Relaxed structures from a DFT study of interstitial H in amorphous In-Ga-Zn oxide (In:Ga:Zn = 3:1:2)

They can include metastable forms and reference structures, such as a clean host or a free molecule. Learned potentials proposed many of the starting structures, and made any amorphous part.

A periodic cell (Ga12HIn36O96Zn24, charge +1), relaxed in r2SCAN:
169
Lattice="12.8884 0 0 0 12.8884 0 0 0 12.8884" pbc="T T T"
In 10.519 2.03 0.041
Ga 4.222 7.452 0.003
In 1.339 5.559 0.06
Zn 3.492 1.15 0.152
In 9.18 5.074 0.247
O 9.795 10.325 0.179
In 0.601 12.336 0.163
O 9.074 0.339 0.36
O 10.539 6.893 0.384
O 12.689 9.821 0.426
O 4.373 2.86 0.549
In 6.501 3.033 0.553
O 8.614 2.855 0.807
O 4.817 10.438 1.113
O 1.948 1.034 1.238
O 0.486 7.178 1.185
Zn 11.198 10.775 1.391
Ga 5.706 12.254 1.44
O 0.277 4.504 1.508
O 7.972 7.598 1.473
In 6.446 9.137 1.488
In 0.309 2.398 1.587
O 5.07 7.364 1.648
In 1.393 9.074 1.634
O 7.378 11.366 1.632
Zn 6.558 6.037 1.71
O 12.34 12.397 1.892
O 6.566 1.133 2.022
Ga 8.425 1.372 1.959
O 2.117 11.029 2.026
In 11.757 6.046 2.063
O 11.15 2.227 2.229
O 6.071 4.216 2.299
O 9.797 5.176 2.275
Zn 4.223 3.627 2.436
O 3.015 5.091 2.643
O 4.582 12.44 2.942
Zn 2.906 0.978 2.961
O 2.824 8.538 3.121
In 3.958 10.393 3.131
O 10.506 10.908 3.211
O 9.166 0.343 3.278
Zn 11.093 0.447 3.317
In 9.041 6.993 3.308
O 11.044 7.581 3.326
O 6.013 9.706 3.435
O 1.179 2.509 3.479
In 8.444 11.098 3.47
In 0.725 11.723 3.497
O 8.341 2.925 3.584
In 3.832 6.736 3.584
O 0.217 9.671 3.618
O 4.163 2.223 3.833
In 10.307 3.71 3.796
In 1.31 4.62 3.774
O 7.1 6.342 3.754
O 12.131 4.933 3.989
In 5.763 0.809 4.083
In 6.902 4.214 4.306
O 8.728 9.035 4.25
O 2.205 0.002 4.463
In 11.075 9.393 4.482
O 1.769 6.584 4.673
O 12.382 0.094 4.795
In 6.716 8.359 4.795
O 7.325 12.238 4.819
Zn 8.504 1.382 4.9
In 1.548 8.768 4.968
O 5.035 4.672 5.105
O 9.754 5.649 5.088
Zn 11.557 6.429 5.079
O 3.499 10.22 5.212
O 10.252 2.126 5.272
O 4.767 7.448 5.329
In 0.934 1.764 5.39
Zn 3.782 3.257 5.543
O 6.688 2.01 5.558
O 1.969 3.929 5.729
O 12.047 8.064 5.9
O 1.068 10.601 6.224
In 2.938 11.956 6.236
O 7.273 7.23 6.432
Ga 6.641 11.553 6.405
O 5.136 12.696 6.369
Zn 4.218 8.942 6.498
O 6.361 9.76 6.472
O 10.817 10.521 6.499
In 2.072 5.981 6.649
O 7.472 4.588 6.726
In 5.678 5.841 6.729
Zn 8.837 6.117 6.672
O 12.539 2.844 6.75
In 12.519 12.042 6.76
O 2.214 8.137 6.911
O 1.466 0.526 6.995
Ga 5.665 1.511 7.045
Ga 10.835 2.186 6.98
O 3.998 2.213 7.212
Zn 10.915 8.652 7.379
Zn 9.687 11.763 7.475
O 11.064 0.458 7.685
O 3.839 5.68 7.705
O 7.814 12.059 7.731
O 0.59 5.516 8.034
In 0.995 9.432 8.01
O 9.687 3.068 8.085
O 9.351 7.667 8.095
In 7.136 8.476 8.069
Ga 7.908 3.55 8.164
Ga 0.402 3.698 8.185
O 4.621 8.982 8.422
O 3.155 11.804 8.382
O 6.611 2.224 8.49
In 2.73 1.134 8.647
O 12.832 11.188 8.744
O 6.23 6.615 8.842
O 12.24 8.48 8.888
O 2.003 3.176 9.064
Zn 3.352 4.534 9.164
Zn 4.423 7.226 9.228
Ga 3.788 10.365 9.32
Zn 12.643 6.545 9.446
O 10.013 11.555 9.466
O 12.183 3.124 9.577
Zn 8.042 11.355 9.589
O 10.885 5.785 9.651
O 7.534 9.526 9.707
In 11.473 0.346 9.831
O 0.899 0.752 9.849
O 8.086 4.346 9.819
O 2.102 9.648 9.821
Ga 9.753 7.175 9.864
O 4.405 1.103 10.054
Ga 5.653 2.467 10.1
In 10.229 3.813 10.078
O 2.91 6.467 10.118
In 11.438 10.215 10.129
Zn 1.25 11.704 10.22
O 4.898 4.161 10.4
In 6.73 5.759 10.747
O 10.061 1.607 10.787
O 4.769 10.69 10.827
In 0.737 2.506 10.94
H 3.175 6.175 11.032
Zn 2.015 8.128 10.99
O 10.564 8.541 10.988
Zn 6.163 9.275 11.031
Zn 5.452 12.564 11.014
O 8.492 6.877 11.172
O 0.506 6.89 11.291
O 12.228 11.816 11.291
O 7.464 12.175 11.26
Zn 8.303 1.059 11.406
O 5.375 7.509 11.425
O 6.722 2.122 11.53
O 2.231 11.921 11.889
O 1.867 3.724 12.055
Zn 3.8 4.047 12.062
O 10.624 4.01 12.144
In 12.081 8.012 12.466
O 7.316 9.662 12.527
O 12.584 1.562 12.589
O 3.355 5.87 12.602
In 8.999 8.371 12.627
Zn 3.568 10.728 12.562
O 2.83 8.71 12.71
O 7.077 5.086 12.778
O 4.9 12.846 12.817
Ga 8.325 11.427 12.854

A periodic cell (Ga12HIn36O96Zn24, charge +1), relaxed in HSE06:
169
Lattice="12.8884 0 0 0 12.8884 0 0 0 12.8884" pbc="T T T"
In 10.54 2.031 0.047
In 1.304 5.555 0.01
In 0.579 12.393 0.145
Zn 3.509 1.184 0.19
O 9.768 10.293 0.172
O 9.109 0.279 0.335
In 9.209 5.055 0.275
O 10.527 6.879 0.36
O 12.666 9.787 0.43
O 4.405 2.883 0.557
In 6.534 3.036 0.571
O 8.631 2.788 0.85
O 4.808 10.438 1.12
O 0.483 7.175 1.164
O 1.956 1.065 1.27
Zn 11.185 10.768 1.369
Ga 5.682 12.224 1.443
O 0.27 4.509 1.466
O 7.971 7.611 1.464
In 6.423 9.124 1.484
In 0.323 2.422 1.612
O 5.056 7.362 1.627
In 1.372 9.08 1.627
O 7.375 11.371 1.625
Zn 6.562 6.059 1.685
Ga 8.421 1.221 1.869
O 12.341 12.384 1.874
O 6.57 1.116 2.014
O 2.119 11.013 2.038
In 11.778 6.059 2.057
O 11.171 2.223 2.223
O 6.088 4.242 2.282
O 9.827 5.196 2.272
Zn 4.25 3.634 2.458
O 3.037 5.084 2.723
Zn 2.933 0.956 2.989
O 4.583 12.432 2.953
O 2.785 8.549 3.12
In 3.943 10.388 3.139
O 10.476 10.922 3.192
O 9.132 0.38 3.32
Zn 11.08 0.461 3.325
In 9.052 7.02 3.293
O 11.044 7.609 3.29
O 5.958 9.636 3.417
O 1.157 2.537 3.516
In 8.432 11.086 3.468
In 0.725 11.732 3.473
In 3.794 6.78 3.579
O 0.209 9.698 3.63
O 8.361 3.065 3.676
O 7.115 6.384 3.734
O 4.195 2.208 3.839
In 10.329 3.748 3.799
In 1.329 4.627 3.83
O 12.151 4.96 3.965
In 5.798 0.794 4.069
O 8.711 9.038 4.234
In 6.908 4.306 4.281
In 11.073 9.417 4.455
O 2.19 12.877 4.47
O 1.75 6.604 4.693
O 12.384 0.08 4.79
In 6.705 8.344 4.795
O 7.217 12.128 4.755
Zn 8.528 1.515 4.893
Zn 11.565 6.463 5.049
In 1.518 8.781 4.98
O 9.769 5.701 5.075
O 5.098 4.625 5.171
O 3.482 10.22 5.213
O 10.314 2.157 5.264
O 4.756 7.419 5.318
In 0.92 1.736 5.389
O 6.717 1.903 5.591
Zn 3.806 3.235 5.563
O 2.008 3.958 5.756
O 12.039 8.102 5.865
O 1.069 10.601 6.248
In 2.933 11.946 6.247
O 7.258 7.214 6.429
Ga 6.619 11.512 6.387
O 5.12 12.639 6.446
Zn 4.211 8.924 6.489
O 6.347 9.719 6.476
O 10.821 10.543 6.468
In 2.099 6.002 6.657
Zn 8.837 6.114 6.666
O 12.569 2.836 6.763
O 7.5 4.596 6.788
In 5.697 5.818 6.765
In 12.522 12.034 6.755
O 2.192 8.148 6.908
O 1.474 0.523 6.988
Ga 10.861 2.194 6.984
Ga 5.685 1.451 7.074
O 4.026 2.173 7.218
Zn 10.918 8.68 7.353
Zn 9.695 11.777 7.46
O 11.081 0.462 7.683
O 3.853 5.691 7.719
O 7.817 12.026 7.688
O 0.613 5.526 8.024
In 0.995 9.441 8.02
O 9.702 3.045 8.102
O 9.351 7.7 8.082
In 7.143 8.459 8.06
Ga 7.923 3.529 8.193
Ga 0.435 3.711 8.18
O 4.582 8.984 8.425
O 3.11 11.803 8.406
O 6.623 2.207 8.51
In 2.736 1.135 8.641
O 12.814 11.192 8.743
O 6.239 6.614 8.855
O 12.233 8.493 8.866
O 2.023 3.166 9.05
Zn 3.372 4.528 9.169
Zn 4.432 7.229 9.241
Ga 3.766 10.363 9.325
Zn 12.625 6.546 9.421
O 10.011 11.546 9.452
O 12.212 3.199 9.588
O 10.863 5.802 9.642
Zn 8.033 11.35 9.559
O 7.487 9.537 9.678
In 11.465 0.321 9.823
O 0.879 0.768 9.844
O 8.107 4.328 9.844
Ga 9.754 7.208 9.845
O 2.079 9.649 9.826
O 4.416 1.098 10.049
Ga 5.665 2.455 10.12
In 10.247 3.826 10.075
O 2.913 6.472 10.132
In 11.438 10.217 10.119
Zn 1.245 11.718 10.213
O 4.912 4.149 10.412
In 6.762 5.756 10.744
O 10.093 1.594 10.8
O 4.742 10.683 10.833
In 0.733 2.511 10.928
H 3.169 6.176 11.039
Zn 2.005 8.126 10.993
O 10.576 8.553 10.979
Zn 6.145 9.266 11.022
Zn 5.434 12.551 11.029
O 8.47 6.937 11.124
O 7.464 12.165 11.246
O 0.484 6.894 11.28
O 12.213 11.815 11.286
Zn 8.318 1.044 11.397
O 5.369 7.49 11.43
O 6.739 2.119 11.551
O 2.194 11.925 11.905
O 1.87 3.733 12.013
O 10.602 3.99 12.14
Zn 3.803 4.062 12.075
In 12.064 8.002 12.461
O 7.292 9.645 12.531
O 12.603 1.584 12.603
O 3.322 5.872 12.62
In 8.985 8.356 12.618
Zn 3.54 10.729 12.571
O 2.819 8.71 12.71
O 7.138 5.079 12.773
Ga 8.298 11.379 12.828
O 4.882 12.844 12.831
Ga 4.201 7.447 12.882

A periodic cell (Ga12HIn36O96Zn24, charge +1), relaxed in r2SCAN:
169
Lattice="12.8884 0 0 0 12.8884 0 0 0 12.8884" pbc="T T T"
In 10.489 2.039 0.011
Zn 3.466 1.159 0.137
In 0.586 12.339 0.129
In 9.159 5.095 0.212
O 9.787 10.335 0.161
O 9.054 0.342 0.333
O 10.541 6.882 0.375
O 12.662 9.736 0.426
O 4.365 2.86 0.515
In 6.487 3.031 0.529
In 1.652 5.414 0.517
O 8.591 2.856 0.793
O 4.811 10.429 1.09
O 1.93 1.005 1.233
O 0.534 7.097 1.185
O 7.968 7.591 1.44
Zn 11.207 10.738 1.369
Ga 5.685 12.247 1.415
In 6.448 9.136 1.466
In 0.253 2.31 1.617
O 0.212 4.42 1.596
O 5.059 7.362 1.619
In 1.386 9.042 1.611
O 7.363 11.366 1.609
Zn 6.542 6.035 1.673
Ga 8.407 1.364 1.931
O 12.345 12.382 1.872
O 6.545 1.129 1.996
In 11.734 6.029 2.044
O 2.112 10.994 2.022
O 11.094 2.187 2.223
O 9.773 5.163 2.249
O 6.026 4.224 2.273
Zn 4.185 3.616 2.39
O 2.892 5.088 2.488
O 4.563 12.429 2.923
Zn 2.89 0.947 2.951
O 2.82 8.5 3.101
In 3.949 10.37 3.109
O 10.497 10.916 3.189
O 9.131 0.333 3.257
Zn 11.057 0.389 3.309
In 9.019 6.983 3.283
O 11.024 7.569 3.3
O 6.011 9.718 3.409
O 1.156 2.47 3.486
In 8.425 11.098 3.451
In 0.719 11.701 3.483
O 8.3 2.923 3.57
In 3.817 6.684 3.571
O 0.206 9.648 3.604
O 7.069 6.347 3.719
O 4.131 2.231 3.795
In 10.269 3.693 3.774
In 1.241 4.574 3.799
In 5.741 0.813 4.048
O 12.076 4.921 4.013
O 8.715 9.038 4.219
In 6.863 4.224 4.276
In 11.059 9.387 4.453
O 2.191 12.873 4.462
O 1.79 6.535 4.636
O 12.365 0.068 4.78
In 6.699 8.365 4.768
O 7.309 12.251 4.806
Zn 8.467 1.375 4.879
In 1.548 8.755 4.944
O 4.95 4.729 4.999
O 9.697 5.651 5.063
Zn 11.5 6.425 5.076
O 3.477 10.208 5.191
O 10.218 2.109 5.254
O 4.748 7.462 5.297
In 0.915 1.733 5.395
O 6.633 2.027 5.523
Zn 3.767 3.26 5.517
O 1.945 3.905 5.719
O 12.011 8.059 5.875
O 1.054 10.59 6.213
In 2.922 11.942 6.233
O 7.243 7.232 6.402
O 6.345 9.765 6.447
Ga 6.627 11.557 6.39
O 5.114 12.689 6.352
Zn 4.2 8.938 6.485
O 10.792 10.528 6.472
In 2.047 5.97 6.632
O 12.522 2.827 6.746
O 7.41 4.582 6.674
In 5.638 5.858 6.68
Zn 8.803 6.122 6.658
In 12.497 12.024 6.748
O 2.186 8.122 6.882
O 1.446 0.512 7.001
Ga 5.629 1.504 7.018
Ga 10.813 2.176 6.957
O 3.968 2.218 7.186
Zn 10.872 8.665 7.347
Zn 9.677 11.771 7.468
O 11.052 0.456 7.675
O 3.823 5.66 7.654
O 7.801 12.057 7.716
O 9.664 3.081 8.043
O 0.545 5.51 7.985
In 7.115 8.478 8.043
In 0.972 9.424 7.997
Ga 7.881 3.55 8.112
O 9.314 7.662 8.068
Ga 0.378 3.696 8.18
O 6.605 2.207 8.446
O 4.615 8.981 8.402
O 3.151 11.816 8.374
In 2.702 1.148 8.649
O 12.826 11.203 8.739
O 6.221 6.611 8.81
O 12.186 8.507 8.838
O 1.984 3.196 9.078
Zn 3.339 4.554 9.136
Zn 4.442 7.245 9.269
Ga 3.78 10.367 9.299
Zn 12.619 6.556 9.406
O 10.012 11.555 9.457
O 12.17 3.132 9.58
O 10.855 5.781 9.589
Zn 8.041 11.353 9.573
O 7.546 9.52 9.681
In 11.485 0.346 9.823
O 8.059 4.334 9.773
Ga 9.738 7.176 9.839
O 2.103 9.645 9.789
O 0.892 0.782 9.885
O 4.396 1.109 10.027
In 10.205 3.816 10.042
Ga 5.662 2.456 10.058
O 2.916 6.434 10.08
In 11.428 10.203 10.126
Zn 1.248 11.71 10.196
O 4.912 4.153 10.338
In 6.73 5.753 10.711
O 10.049 1.603 10.755
O 4.762 10.694 10.806
In 0.723 2.569 10.968
H 3.128 6.147 11.01
Zn 2.002 8.12 10.965
O 10.547 8.527 10.973
Zn 6.173 9.305 11.005
Zn 5.435 12.571 10.999
O 8.5 6.846 11.17
O 0.497 6.958 11.158
O 7.446 12.169 11.24
O 12.219 11.802 11.287
Zn 8.293 1.05 11.372
O 5.382 7.53 11.365
O 6.712 2.114 11.502
O 2.218 11.903 11.871
Zn 3.815 3.997 11.959
O 10.583 4.009 12.109
O 1.897 3.681 12.165
In 12.119 7.916 12.42
O 3.455 5.843 12.545
O 7.32 9.656 12.508
Zn 3.558 10.716 12.54
O 12.555 1.563 12.58
In 9.017 8.377 12.605
O 7.051 5.082 12.749
O 2.837 8.694 12.685
Ga 4.249 7.465 12.841
Ga 8.316 11.429 12.835
O 4.87 12.844 12.8

A periodic cell (Ga12HIn36O96Zn24, charge +1), relaxed in HSE06:
169
Lattice="12.8884 0 0 0 12.8884 0 0 0 12.8884" pbc="T T T"
In 10.504 2.044 0.019
In 0.56 12.399 0.102
Zn 3.482 1.201 0.18
In 9.188 5.098 0.229
O 9.763 10.308 0.156
O 9.089 0.284 0.31
O 10.539 6.873 0.352
O 12.635 9.684 0.436
O 4.405 2.883 0.528
In 6.526 3.037 0.547
In 1.679 5.375 0.567
O 8.609 2.789 0.844
O 4.804 10.428 1.093
O 0.548 7.073 1.159
O 1.937 1.024 1.268
Zn 11.198 10.727 1.347
O 7.972 7.601 1.425
Ga 5.66 12.218 1.416
In 6.429 9.122 1.459
O 0.217 4.412 1.611
Zn 6.545 6.059 1.646
O 5.046 7.363 1.595
In 1.371 9.044 1.595
O 7.36 11.373 1.602
In 0.263 2.314 1.65
Ga 8.403 1.215 1.847
O 12.349 12.365 1.85
O 6.548 1.111 1.988
In 11.755 6.048 2.039
O 2.118 10.974 2.031
O 11.112 2.175 2.223
O 9.805 5.183 2.241
O 6.045 4.253 2.26
Zn 4.22 3.622 2.418
O 2.902 5.085 2.53
O 4.566 12.421 2.935
Zn 2.919 0.922 2.982
O 2.779 8.512 3.095
In 3.935 10.366 3.116
O 10.469 10.938 3.171
O 9.091 0.371 3.307
Zn 11.039 0.388 3.32
In 9.032 7.011 3.264
O 11.026 7.601 3.26
O 5.958 9.647 3.388
In 8.411 11.087 3.448
O 1.139 2.486 3.527
In 0.723 11.711 3.455
In 3.769 6.729 3.558
O 0.199 9.679 3.615
O 8.318 3.062 3.664
O 7.083 6.394 3.694
O 4.165 2.215 3.801
In 10.292 3.726 3.766
In 1.246 4.575 3.843
In 5.782 0.796 4.032
O 12.086 4.949 4.002
O 8.698 9.041 4.2
In 6.876 4.323 4.254
In 11.057 9.414 4.423
O 2.178 12.854 4.471
O 1.775 6.55 4.642
O 7.197 12.133 4.741
O 12.369 0.053 4.775
In 6.687 8.349 4.765
Zn 8.492 1.511 4.88
O 9.699 5.711 5.046
In 1.52 8.773 4.951
O 5.012 4.68 5.059
Zn 11.498 6.459 5.052
O 10.282 2.145 5.248
O 3.455 10.203 5.191
O 4.731 7.428 5.276
In 0.901 1.704 5.4
Zn 3.793 3.232 5.538
O 6.667 1.911 5.561
O 1.987 3.933 5.731
O 11.994 8.098 5.84
O 1.054 10.592 6.241
In 2.915 11.931 6.248
O 7.217 7.213 6.397
O 6.33 9.719 6.447
O 10.789 10.558 6.438
Ga 6.604 11.512 6.373
O 5.095 12.628 6.436
Zn 4.189 8.912 6.471
In 2.071 5.985 6.63
O 7.436 4.586 6.731
In 5.65 5.831 6.712
Zn 8.794 6.121 6.652
In 12.495 12.016 6.744
O 12.557 2.819 6.769
O 2.157 8.129 6.871
O 1.456 0.512 6.999
Ga 10.841 2.187 6.962
Ga 5.65 1.439 7.05
O 3.998 2.181 7.196
Zn 10.858 8.7 7.314
Zn 9.681 11.793 7.454
O 11.069 0.463 7.673
O 3.831 5.675 7.663
O 7.799 12.026 7.674
O 0.564 5.521 7.965
In 7.114 8.46 8.033
In 0.966 9.43 8.005
O 9.681 3.061 8.061
Ga 7.897 3.528 8.139
O 9.303 7.695 8.052
Ga 0.408 3.713 8.185
O 4.578 8.98 8.4
O 3.103 11.817 8.401
O 6.619 2.188 8.467
In 2.709 1.154 8.646
O 12.809 11.213 8.74
O 6.227 6.608 8.823
O 12.162 8.534 8.803
O 2.005 3.195 9.076
Zn 3.361 4.559 9.142
Zn 4.452 7.251 9.287
Ga 3.76 10.365 9.3
Zn 12.592 6.567 9.363
O 10.007 11.549 9.442
Zn 8.032 11.346 9.543
O 12.204 3.215 9.607
O 10.826 5.8 9.566
O 7.5 9.528 9.652
In 11.479 0.323 9.818
O 8.077 4.315 9.796
Ga 9.735 7.211 9.817
O 2.085 9.643 9.782
O 0.875 0.807 9.888
O 4.406 1.109 10.024
In 10.223 3.833 10.04
Ga 5.678 2.446 10.078
O 2.923 6.43 10.094
In 11.424 10.207 10.113
Zn 1.25 11.727 10.178
O 4.929 4.141 10.349
In 6.763 5.748 10.706
O 10.081 1.593 10.77
O 4.738 10.69 10.807
In 0.727 2.584 10.971
H 3.119 6.142 11.019
Zn 1.994 8.118 10.961
O 10.549 8.541 10.961
Zn 6.158 9.301 10.997
Zn 5.415 12.562 11.014
O 8.486 6.892 11.133
O 0.464 7.002 11.101
O 7.446 12.16 11.226
O 12.2 11.802 11.284
Zn 8.309 1.035 11.36
O 5.378 7.517 11.366
O 6.731 2.111 11.524
O 2.177 11.896 11.881
Zn 3.831 4.008 11.971
O 10.556 3.995 12.107
O 1.913 3.664 12.176
In 12.111 7.895 12.401
O 7.3 9.642 12.51
Zn 3.533 10.723 12.548
O 12.57 1.588 12.599
O 3.435 5.844 12.559
In 9.01 8.369 12.592
O 7.109 5.074 12.744
O 2.827 8.694 12.68
Ga 4.232 7.465 12.826
Ga 8.292 11.386 12.81
O 4.843 12.841 12.813

A periodic cell (Ga12HIn36O96Zn24, charge -1), relaxed in r2SCAN:
169
Lattice="12.8884 0 0 0 12.8884 0 0 0 12.8884" pbc="T T T"
In 10.497 2.059 0.014
O 3.339 5.815 0.031
In 9.176 5.176 0.068
In 1.301 5.593 0.053
In 0.532 12.332 0.125
Zn 3.481 1.239 0.168
O 9.064 0.323 0.326
O 9.783 10.355 0.254
O 10.584 6.997 0.438
O 4.338 2.941 0.546
In 6.477 3.032 0.532
O 12.776 9.876 0.496
O 8.582 2.823 0.701
O 1.937 1.022 1.244
O 4.779 10.427 1.161
O 0.454 7.185 1.278
O 7.959 7.565 1.401
Zn 11.237 10.749 1.433
Ga 5.635 12.219 1.448
Zn 6.497 6.051 1.53
O 5.066 7.438 1.519
In 6.431 9.139 1.497
In 0.308 2.401 1.579
O 0.32 4.527 1.58
O 7.334 11.354 1.627
In 1.476 9.006 1.725
O 6.516 1.095 1.926
Ga 8.389 1.346 1.919
O 12.386 12.373 1.923
O 9.744 5.133 2.075
In 11.691 6.029 2.123
O 11.128 2.184 2.165
O 2.19 10.931 2.189
O 6.084 4.253 2.265
Zn 4.189 3.724 2.427
Zn 2.907 0.968 2.967
O 3.09 5.189 2.989
O 4.588 12.436 2.998
O 9.191 0.244 3.178
In 8.852 6.882 3.226
O 10.51 10.857 3.224
Zn 11.101 0.391 3.279
In 3.982 10.353 3.262
O 8.224 2.656 3.425
O 2.854 8.388 3.357
In 8.434 11.085 3.44
O 1.155 2.523 3.469
O 6.019 9.683 3.461
In 10.153 3.606 3.619
O 6.663 6.604 3.596
In 4.338 6.741 3.574
O 10.884 7.356 3.57
O 0.149 9.597 3.56
In 0.736 11.656 3.558
O 4.157 2.265 3.784
In 1.218 4.633 3.789
In 5.783 0.899 4.006
O 11.914 4.796 3.992
In 6.975 4.192 4.246
O 8.713 9.006 4.152
O 2.199 0.02 4.481
O 8.852 5.152 4.53
In 10.968 9.308 4.472
O 12.378 0.088 4.777
O 7.359 12.274 4.824
Zn 8.489 1.225 4.87
O 1.021 6.45 4.909
In 6.763 8.414 4.908
In 1.306 8.586 4.978
O 5.159 4.684 5.106
O 10.152 2.114 5.253
Zn 11.75 6.334 5.257
O 3.762 10.353 5.344
In 0.955 1.773 5.384
O 6.67 2.014 5.549
Zn 3.828 3.338 5.534
O 4.843 7.458 5.522
O 1.969 3.883 5.713
O 12.064 8.2 5.92
O 1.121 10.585 6.164
In 2.979 12.006 6.27
Zn 8.961 5.782 6.382
O 7.531 7.15 6.415
Ga 6.693 11.586 6.444
H 10.583 5.922 6.549
O 6.653 9.78 6.538
O 10.8 10.584 6.474
O 5.178 12.666 6.498
Zn 4.092 8.909 6.554
O 12.514 2.842 6.73
In 2.083 5.91 6.665
In 12.524 12.02 6.726
In 5.757 5.848 6.788
Ga 10.805 2.18 6.935
O 7.467 4.54 6.859
O 2.198 8.086 6.852
O 1.439 0.529 6.998
Ga 5.657 1.512 7.041
O 3.958 2.145 7.128
Zn 10.961 8.718 7.401
Zn 9.69 11.8 7.47
O 3.862 5.479 7.608
O 11.083 0.47 7.67
O 7.849 12.196 7.748
O 0.575 5.487 8.047
In 1.051 9.435 7.997
O 9.679 3.024 8.106
In 7.347 8.443 8.069
Ga 0.392 3.673 8.175
Ga 7.9 3.494 8.252
O 9.448 8.112 8.385
O 4.576 9.06 8.421
O 3.085 11.851 8.444
O 6.553 2.216 8.527
In 2.71 1.184 8.639
O 12.839 11.179 8.695
O 6.24 6.689 8.829
O 12.322 8.475 8.918
O 2.001 3.215 9.086
Zn 3.21 4.767 9.306
Zn 4.446 7.332 9.328
Ga 3.768 10.411 9.351
Zn 12.693 6.544 9.465
O 10.008 11.573 9.467
O 12.178 3.095 9.569
Zn 8.025 11.391 9.575
O 10.905 5.817 9.673
O 7.386 9.62 9.689
In 11.46 0.371 9.814
O 0.88 0.758 9.848
O 2.083 9.671 9.841
O 8.094 4.306 9.899
Ga 9.843 7.243 9.943
O 2.878 6.564 9.997
O 4.32 1.147 10.103
Ga 5.57 2.504 10.112
In 10.255 3.831 10.054
In 11.446 10.215 10.064
Zn 1.265 11.705 10.187
O 4.904 4.224 10.417
In 6.717 5.772 10.706
O 10.037 1.621 10.781
In 0.75 2.514 10.934
Zn 2.066 8.031 10.922
O 4.723 10.734 10.875
O 10.629 8.598 11.074
Zn 6.116 9.325 11.053
Zn 5.427 12.616 11.054
O 8.564 6.829 11.239
O 0.476 6.874 11.347
O 12.203 11.816 11.256
O 7.431 12.187 11.268
Zn 8.271 1.082 11.417
O 5.36 7.517 11.388
O 6.63 2.063 11.53
O 2.174 11.895 11.905
Zn 3.772 4.173 12.037
O 1.839 3.739 12.075
O 10.662 4.04 12.113
In 12.15 8.088 12.531
O 7.319 9.659 12.532
O 12.57 1.568 12.58
Zn 3.53 10.741 12.601
O 7.037 5.078 12.712
In 9.037 8.422 12.652
O 2.776 8.704 12.709
Ga 4.144 7.424 12.799
O 4.788 12.817 12.843
Ga 8.305 11.441 12.86
